Relaxed structures: P6/mmm YSi2(10-11) on Fd-3m LaNi2(100)

5 cells of YSi2(10-11) on 4 of LaNi2(100), with [10-1-2] along [011]; the film is strained by +1.2% and −3.1% in the plane and +0.7% along its normal. The learned potential PET-MAD placed the film on the substrate, for up to three pairs of terminations. DFT then relaxed up to 6 Å on each side of the interface, with the rest of the substrate held and the rest of the film rigid, and the same atoms of each slab alone.

The interface (28 La, 56 Ni, 50 Si and 25 Y atoms), relaxed in r2SCAN+rVV10:
159
Lattice="-10.2909 0 0 -5.1454 -10.2909 0 0 0 38.4" pbc="T T F"
La -12.866 -5.157 6.607
La -7.72 -5.157 6.607
La -7.72 -0.011 6.607
La -2.575 -0.011 6.607
Ni -10.291 -9.047 7.696
Ni -5.145 -9.047 7.696
Ni -10.291 -6.397 7.702
Ni -5.145 -6.397 7.702
Ni -10.291 -3.902 7.696
Ni -5.145 -3.902 7.696
Ni -10.291 -1.252 7.702
Ni -5.145 -1.252 7.702
La -12.863 -7.728 8.469
La -7.718 -7.728 8.469
La -7.718 -2.583 8.469
La -2.572 -2.583 8.469
Ni -11.631 -5.149 9.362
Ni -8.953 -5.149 9.36
Ni -6.486 -5.149 9.362
Ni -3.808 -5.149 9.36
Ni -8.953 -0.004 9.36
Ni -6.485 -0.003 9.362
Ni -3.808 -0.004 9.36
Ni -1.34 -0.003 9.362
La -10.289 -7.718 10.303
La -5.143 -7.718 10.303
La -10.289 -2.572 10.303
La -5.143 -2.572 10.303
Ni -12.863 -9 11.189
Ni -7.717 -9 11.189
Ni -12.863 -6.438 11.188
Ni -7.717 -6.438 11.188
Ni -7.717 -3.854 11.189
Ni -2.572 -3.854 11.189
Ni -7.717 -1.292 11.188
Ni -2.572 -1.292 11.188
La -10.291 -5.145 12.091
La -5.145 -5.145 12.091
La -5.145 0 12.091
La 0 0 12.091
Ni -11.577 -7.718 13
Ni -9.005 -7.718 13
Ni -6.432 -7.718 13
Ni -3.859 -7.718 13
Ni -9.005 -2.573 13
Ni -6.432 -2.573 13
Ni -3.859 -2.573 13
Ni -1.286 -2.573 13
La -12.892 -10.128 13.888
La -7.745 -5.303 13.891
La -12.86 -5.149 13.935
La -2.571 -0.011 13.93
Ni -10.348 -9.007 14.809
Ni -5.248 -8.94 14.818
Ni -10.388 -6.507 14.821
Ni -5.201 -6.431 14.81
Ni -10.274 -3.869 14.791
Ni -5.052 -3.818 14.764
Ni -10.269 -1.283 14.79
Ni -5.051 -1.33 14.767
La -7.57 -2.572 15.497
La -8.016 -7.782 16.015
La -13.19 -7.662 16.034
La -2.417 -2.581 16
Ni -6.465 -4.976 16.384
Ni -6.465 -0.168 16.383
Ni -6.415 -10.273 16.563
Ni -14.205 -10.168 16.602
Ni -9.06 -5.278 16.6
Ni -11.557 -5.177 16.57
Ni -3.86 -5.04 16.57
Ni -3.854 -0.109 16.565
La -9.865 -2.566 17.532
La -5.214 -2.568 17.74
La -10.776 -8.562 17.963
La -5.648 -6.857 17.995
Ni -7.681 -4.482 18.428
Ni -7.665 -0.665 18.429
Si -5.276 -9.961 18.465
Ni -7.646 -9.255 18.489
Ni -12.786 -6.173 18.507
Si -10.407 -5.461 18.475
Ni -8.575 -6.738 18.95
Ni -12.193 -3.901 18.886
Ni -1.913 -1.238 18.887
Ni -13.723 -8.713 18.961
Si -7.625 -2.576 19.64
Si -3.396 -2.575 20.107
Si -8.809 -8.608 20.3
Si -3.664 -6.84 20.31
Si -2.722 -4.703 20.939
Y -5.692 -4.593 20.87
Y -10.549 -2.571 20.907
Y -5.7 -0.55 20.873
Y -5.846 -8.613 20.996
Y -10.99 -6.833 20.996
Si -2.725 -0.453 20.951
Si -8.046 -6.444 21.147
Si -13.191 -9.007 21.161
Si -7.536 -2.578 21.979
Si -11.652 -4.659 22.902
Si -1.357 -0.495 22.905
Si -11.714 -8.901 23.025
Si -6.57 -6.555 23.008
Y -8.768 -8.762 23.391
Y -3.62 -6.69 23.395
Y -3.539 -2.579 23.35
Y -8.793 -4.694 23.536
Y -8.79 -0.464 23.534
Si -5.898 -4.317 23.708
Si -5.899 -0.867 23.712
Si -11.012 -2.583 23.829
Si -5.886 -8.685 23.857
Si -11.023 -6.765 23.853
Si -4.39 -8.767 25.597
Si -9.535 -6.709 25.597
Si -4.39 -4.651 25.597
Si -9.535 -2.592 25.597
Si -4.39 -0.534 25.597
Y -11.734 -8.767 26.033
Y -6.588 -6.709 26.033
Y -11.734 -4.65 26.033
Y -6.588 -2.592 26.033
Y -1.443 -0.534 26.033
Si -8.783 -8.766 26.464
Si -3.637 -6.708 26.464
Si -8.783 -4.65 26.464
Si -3.637 -2.592 26.464
Si -8.783 -0.534 26.464
Si -7.251 -8.77 28.227
Si -12.396 -6.712 28.227
Si -7.251 -4.654 28.227
Si -2.106 -2.596 28.227
Si -7.251 -0.538 28.227
Y -14.604 -8.768 28.651
Y -9.458 -6.71 28.651
Y -4.313 -4.652 28.651
Y -9.458 -2.594 28.651
Y -4.313 -0.536 28.651
Si -11.613 -8.771 29.059
Si -6.468 -6.713 29.059
Si -11.613 -4.655 29.059
Si -6.468 -2.596 29.059
Si -1.322 -0.538 29.059
Si -10.274 -8.775 31.023
Si -5.128 -6.717 31.023
Si -10.274 -4.659 31.023
Si -5.128 -2.6 31.023
Si -10.274 -0.542 31.023
Y -7.307 -8.771 31.146
Y -12.453 -6.713 31.146
Y -7.307 -4.654 31.146
Y -2.162 -2.596 31.146
Y -7.307 -0.538 31.146
Si -14.578 -8.774 31.858
Si -9.433 -6.716 31.858
Si -4.287 -4.657 31.858
Si -9.433 -2.599 31.858
Si -4.287 -0.541 31.858

The strained slab of P6/mmm YSi2(10-11) alone (50 Si and 25 Y atoms), relaxed in r2SCAN+rVV10:
75
Lattice="-10.2909 0 0 -5.1454 -10.2909 0 0 0 25.6" pbc="T T F"
Si -8.981 -8.711 7.026
Si -3.836 -6.653 7.026
Si -8.981 -4.595 7.025
Si -3.836 -2.537 7.026
Si -8.981 -0.479 7.026
Y -5.934 -8.71 7.704
Y -11.08 -6.652 7.704
Y -5.935 -4.594 7.704
Y -11.081 -2.535 7.704
Y -5.935 -0.477 7.704
Si -13.218 -8.709 7.752
Si -8.072 -6.65 7.753
Si -2.927 -4.592 7.752
Si -8.072 -2.534 7.753
Si -2.927 -0.475 7.752
Si -11.912 -8.725 9.766
Si -6.767 -6.667 9.766
Si -11.912 -4.609 9.765
Si -6.766 -2.55 9.766
Si -1.621 -0.492 9.765
Y -8.918 -8.719 10.197
Y -3.772 -6.661 10.197
Y -8.918 -4.603 10.197
Y -3.772 -2.544 10.197
Y -8.918 -0.486 10.197
Si -5.947 -8.721 10.584
Si -11.092 -6.663 10.584
Si -5.947 -4.605 10.584
Si -11.092 -2.546 10.584
Si -5.947 -0.488 10.584
Si -4.463 -8.762 12.371
Si -9.608 -6.704 12.371
Si -4.463 -4.645 12.371
Si -9.608 -2.587 12.371
Si -4.463 -0.529 12.371
Y -11.807 -8.761 12.807
Y -6.662 -6.703 12.807
Y -11.807 -4.645 12.807
Y -6.662 -2.587 12.807
Y -1.516 -0.529 12.807
Si -8.856 -8.761 13.238
Si -3.711 -6.703 13.238
Si -8.856 -4.645 13.238
Si -3.711 -2.586 13.238
Si -8.856 -0.528 13.238
Si -7.324 -8.765 15.001
Si -12.47 -6.707 15.001
Si -7.324 -4.649 15.001
Si -2.179 -2.591 15.001
Si -7.324 -0.532 15.001
Y -4.386 -8.763 15.426
Y -9.531 -6.705 15.426
Y -4.386 -4.647 15.426
Y -9.531 -2.588 15.426
Y -4.386 -0.53 15.426
Si -11.686 -8.766 15.834
Si -6.541 -6.707 15.834
Si -11.686 -4.649 15.834
Si -6.541 -2.591 15.834
Si -1.395 -0.533 15.834
Si -10.347 -8.77 17.797
Si -5.202 -6.712 17.797
Si -10.347 -4.653 17.797
Si -5.202 -2.595 17.797
Si -10.347 -0.537 17.797
Y -7.38 -8.765 17.92
Y -12.526 -6.707 17.92
Y -7.38 -4.649 17.92
Y -2.235 -2.591 17.92
Y -7.38 -0.533 17.92
Si -14.651 -8.768 18.633
Si -9.506 -6.71 18.633
Si -4.361 -4.652 18.633
Si -9.506 -2.594 18.633
Si -4.361 -0.536 18.633

The interface (28 La, 56 Ni, 50 Si and 25 Y atoms), relaxed in r2SCAN+rVV10:
159
Lattice="-10.2909 0 0 -5.1454 -10.2909 0 0 0 38.4" pbc="T T F"
Ni -10.287 -9.006 6.506
Ni -5.142 -9.006 6.506
La -12.864 -7.71 6.547
La -7.719 -7.71 6.547
Ni -10.289 -6.428 6.509
Ni -5.143 -6.428 6.509
Ni -10.287 -3.86 6.506
Ni -5.142 -3.86 6.506
La -7.719 -2.564 6.547
La -2.573 -2.564 6.547
Ni -10.289 -1.283 6.509
Ni -5.143 -1.283 6.509
Ni -14.068 -10.289 8.032
Ni -8.923 -10.289 8.032
Ni -11.656 -5.146 8.033
Ni -8.923 -5.144 8.032
Ni -6.511 -5.146 8.033
Ni -3.778 -5.144 8.032
Ni -6.511 0 8.033
Ni -1.365 0 8.033
La -10.29 -7.72 8.838
La -5.145 -7.72 8.838
La -10.29 -2.575 8.838
La -5.145 -2.575 8.838
Ni -12.861 -8.97 9.759
Ni -7.716 -8.97 9.759
Ni -12.863 -6.466 9.757
Ni -7.718 -6.466 9.757
Ni -7.716 -3.825 9.759
Ni -2.571 -3.825 9.759
Ni -7.718 -1.32 9.757
Ni -2.572 -1.32 9.757
La -10.289 -5.148 10.648
La -5.144 -5.148 10.648
La -10.289 -0.002 10.648
La -5.144 -0.002 10.648
Ni -11.577 -7.718 11.57
Ni -9.005 -7.718 11.57
Ni -6.432 -7.718 11.57
Ni -3.859 -7.718 11.57
Ni -9.005 -2.573 11.57
Ni -6.432 -2.573 11.57
Ni -3.859 -2.573 11.57
Ni -1.286 -2.573 11.57
La -7.718 -5.145 12.479
La -2.573 -5.145 12.479
La -7.718 0 12.479
La -2.573 0 12.479
Ni -5.163 -9.079 13.297
Ni -10.275 -8.943 13.333
Ni -10.273 -6.478 13.328
Ni -5.176 -6.352 13.316
Ni -10.278 -3.898 13.314
Ni -5.154 -3.826 13.349
Ni -5.152 -1.244 13.298
Ni -10.296 -1.319 13.356
La -7.72 -2.617 14.227
La -2.535 -2.54 14.242
La -13.407 -7.714 14.624
La -7.293 -7.738 14.552
Ni -11.574 -10.174 15.056
Ni -9.014 -10.235 15.112
Ni -11.567 -5.253 15.05
Ni -9.013 -5.207 15.162
Ni -3.98 -5.099 15.18
Ni -9.09 -0.032 15.162
Ni -6.409 -5.095 15.271
Ni -1.192 -0.034 15.253
La -10.332 -7.68 15.949
La -5.137 -2.311 15.927
La -10.205 -2.847 16.006
Ni -2.439 -3.916 16.647
Ni -7.626 -1.219 16.666
Ni -7.72 -9.058 16.887
Ni -12.896 -6.275 16.946
Ni -2.563 -1.199 16.898
Ni -12.841 -9.153 16.973
Ni -7.81 -6.393 16.965
Ni -7.634 -3.89 17.198
La -5.252 -7.682 18.04
La -9.868 -0.673 18.232
La -9.97 -10.088 18.282
La -4.53 -4.139 18.32
La -10.285 -5.21 18.419
Si -1.851 -2.68 18.45
Si -12.314 -7.694 18.619
Si -6.938 -2.135 18.553
Si -7.244 -5.466 18.885
Si -5.604 -5.812 20.569
Si -5.52 -9.435 20.673
Y -12.855 -9.732 20.865
Y -12.935 -5.71 20.933
Y -7.894 -7.625 20.957
Y -7.798 -3.529 20.975
Y -2.607 -1.512 20.997
Si -10.046 -1.432 21.233
Si -9.953 -9.791 21.293
Si -4.903 -3.549 21.288
Si -10.059 -5.561 21.39
Si -13.893 -7.697 22.736
Si -3.337 -3.65 23.017
Si -8.483 -1.401 22.998
Si -8.537 -9.756 23.093
Si -8.556 -5.56 23.095
Y -10.733 -7.673 23.517
Y -10.745 -3.514 23.517
Y -5.577 -1.508 23.511
Y -5.606 -9.756 23.573
Y -5.611 -5.579 23.553
Si -12.953 -9.608 23.876
Si -7.805 -7.662 23.882
Si -12.975 -5.752 23.904
Si -7.841 -3.484 23.928
Si -2.697 -1.553 23.935
Si -11.495 -9.732 25.682
Si -6.349 -7.674 25.682
Si -11.495 -5.616 25.682
Si -6.349 -3.558 25.682
Si -1.204 -1.5 25.682
Y -8.548 -9.732 26.118
Y -13.693 -7.674 26.118
Y -8.548 -5.616 26.118
Y -3.403 -3.558 26.118
Y -8.548 -1.5 26.118
Si -5.597 -9.732 26.549
Si -10.742 -7.674 26.549
Si -5.597 -5.615 26.549
Si -10.742 -3.557 26.549
Si -5.597 -1.499 26.549
Si -14.356 -9.736 28.312
Si -9.21 -7.678 28.312
Si -4.065 -5.62 28.312
Si -9.21 -3.561 28.312
Si -4.065 -1.503 28.312
Y -11.418 -9.734 28.737
Y -6.272 -7.676 28.737
Y -11.418 -5.617 28.737
Y -6.272 -3.559 28.737
Y -1.127 -1.501 28.737
Si -8.427 -9.736 29.145
Si -13.573 -7.678 29.145
Si -8.427 -5.62 29.145
Si -3.282 -3.562 29.145
Si -8.427 -1.504 29.145
Si -7.088 -9.741 31.108
Si -12.233 -7.682 31.108
Si -7.088 -5.624 31.108
Si -1.943 -3.566 31.108
Si -7.088 -1.508 31.108
Y -14.412 -9.736 31.231
Y -9.267 -7.678 31.231
Y -4.121 -5.62 31.231
Y -9.267 -3.562 31.231
Y -4.121 -1.504 31.231
Si -11.392 -9.739 31.944
Si -6.247 -7.681 31.944
Si -11.392 -5.623 31.944
Si -6.247 -3.565 31.944
Si -1.101 -1.507 31.944

The interface (28 La, 56 Ni, 50 Si and 25 Y atoms), relaxed in r2SCAN+rVV10:
159
Lattice="-10.2909 0 0 -5.1454 -10.2909 0 0 0 40.32" pbc="T T F"
La -12.882 -7.696 6.967
La -7.737 -7.696 6.967
La -7.737 -2.551 6.967
La -2.591 -2.551 6.967
Ni -12.903 -10.283 7.438
Ni -7.758 -10.283 7.438
Ni -7.758 -5.137 7.438
Ni -2.612 -5.137 7.438
La -10.292 -10.278 9.271
La -5.147 -10.278 9.271
La -10.292 -5.133 9.271
La -5.147 -5.133 9.271
Ni -12.861 -8.934 9.354
Ni -7.716 -8.934 9.354
Ni -12.86 -6.499 9.357
Ni -7.714 -6.499 9.357
Ni -7.716 -3.788 9.354
Ni -2.571 -3.788 9.354
Ni -7.714 -1.354 9.357
Ni -2.569 -1.354 9.357
Ni -11.493 -7.718 10.941
Ni -9.086 -7.718 10.942
Ni -6.347 -7.718 10.941
Ni -3.941 -7.718 10.942
Ni -11.493 -2.573 10.941
Ni -9.086 -2.572 10.942
Ni -6.347 -2.573 10.941
Ni -3.941 -2.572 10.942
La -7.721 -5.147 11.726
La -2.576 -5.147 11.726
La -7.721 -0.002 11.726
La -2.576 -0.002 11.726
Ni -10.292 -9.036 12.656
Ni -5.147 -9.036 12.656
Ni -10.291 -6.399 12.659
Ni -5.146 -6.399 12.659
Ni -10.292 -3.891 12.656
Ni -5.147 -3.891 12.656
Ni -10.291 -1.253 12.659
Ni -5.146 -1.253 12.659
La -12.864 -7.718 13.551
La -7.718 -7.718 13.551
La -7.718 -2.573 13.551
La -2.573 -2.573 13.551
Ni -6.519 -5.162 14.375
Ni -3.784 -5.129 14.38
Ni -6.385 -10.251 14.457
Ni -14.173 -10.241 14.466
Ni -11.545 -5.134 14.478
Ni -9.05 -5.148 14.474
Ni -6.404 -0.016 14.456
Ni -3.906 -0.032 14.465
La -10.311 -2.657 15.342
La -10.27 -7.589 15.368
La -5.166 -2.998 15.525
La -5.137 -7.238 15.573
Ni -7.729 -9.107 16.176
Ni -12.878 -8.955 16.215
Ni -2.523 -3.879 16.247
Ni -7.696 -1.273 16.197
Ni -2.571 -1.221 16.162
Ni -7.785 -6.427 16.253
Ni -12.824 -6.241 16.264
Ni -7.769 -4.069 16.261
La -5.357 -0.03 17.23
La -15.298 -10.255 17.301
Ni -9.046 -2.668 17.706
Ni -8.932 -7.858 17.849
Ni -11.53 -7.523 17.802
Ni -6.345 -2.831 17.796
Ni -3.805 -2.381 17.85
Ni -6.481 -7.925 17.853
Ni -3.886 -7.519 17.857
Ni -1.412 -2.514 17.873
La -10.287 -5.077 17.967
La -3.56 -4.62 19.151
La -2.747 -0.136 19.592
La -7.351 -6.296 19.665
Ni -10.411 -2.069 19.702
La -12.737 -8.551 19.802
Ni -5.181 -8.225 19.825
Ni -10.13 -7.924 19.82
La -7.731 -2.111 19.846
Ni -5.099 -2.06 19.804
Si -10.052 -0.066 20.648
Si -4.293 -6.588 21.418
Si -9.202 -4.228 21.506
Si -9.139 -8.354 21.731
Si -4.043 -2.292 21.715
Y -11.306 -6.344 22.372
Y -11.339 -2.261 22.397
Si -3.285 -4.449 22.503
Y -6.173 -4.28 22.509
Y -6.157 -0.193 22.489
Y -6.218 -8.473 22.553
Si -13.587 -8.502 22.727
Si -8.388 -6.279 22.681
Si -3.295 -0.194 22.709
Si -8.432 -2.206 22.786
Si -12.147 -4.301 24.415
Si -12.081 -8.361 24.51
Si -6.953 -6.389 24.542
Si -1.798 -0.235 24.527
Si -6.926 -2.262 24.561
Y -4.002 -6.377 24.923
Y -3.994 -2.269 24.95
Y -9.157 -8.394 24.955
Y -9.142 -4.285 24.953
Y -9.14 -0.184 24.976
Si -6.237 -8.448 25.428
Si -11.335 -6.302 25.352
Si -6.209 -4.333 25.399
Si -11.351 -2.296 25.384
Si -6.217 -0.168 25.384
Si -4.71 -8.437 27.142
Si -9.855 -6.379 27.142
Si -4.71 -4.321 27.142
Si -9.855 -2.263 27.142
Si -4.71 -0.205 27.142
Y -12.054 -8.437 27.578
Y -6.908 -6.379 27.578
Y -12.054 -4.321 27.578
Y -6.908 -2.263 27.578
Y -1.763 -0.204 27.578
Si -9.103 -8.437 28.009
Si -3.957 -6.378 28.009
Si -9.103 -4.32 28.009
Si -3.957 -2.262 28.009
Si -9.103 -0.204 28.009
Si -7.571 -8.441 29.772
Si -12.716 -6.383 29.772
Si -7.571 -4.324 29.772
Si -2.425 -2.266 29.772
Si -7.571 -0.208 29.772
Y -4.633 -8.439 30.196
Y -9.778 -6.38 30.196
Y -4.633 -4.322 30.196
Y -9.778 -2.264 30.196
Y -4.633 -0.206 30.196
Si -11.933 -8.441 30.605
Si -6.788 -6.383 30.605
Si -11.933 -4.325 30.605
Si -6.788 -2.267 30.605
Si -1.642 -0.209 30.605
Si -10.594 -8.445 32.568
Si -5.448 -6.387 32.568
Si -10.594 -4.329 32.568
Si -5.448 -2.271 32.568
Si -0.303 -0.213 32.568
Y -7.627 -8.441 32.691
Y -12.773 -6.383 32.691
Y -7.627 -4.325 32.691
Y -2.482 -2.267 32.691
Y -7.627 -0.208 32.691
Si -4.607 -8.444 33.403
Si -9.753 -6.386 33.403
Si -4.607 -4.328 33.403
Si -9.753 -2.269 33.403
Si -4.607 -0.211 33.403
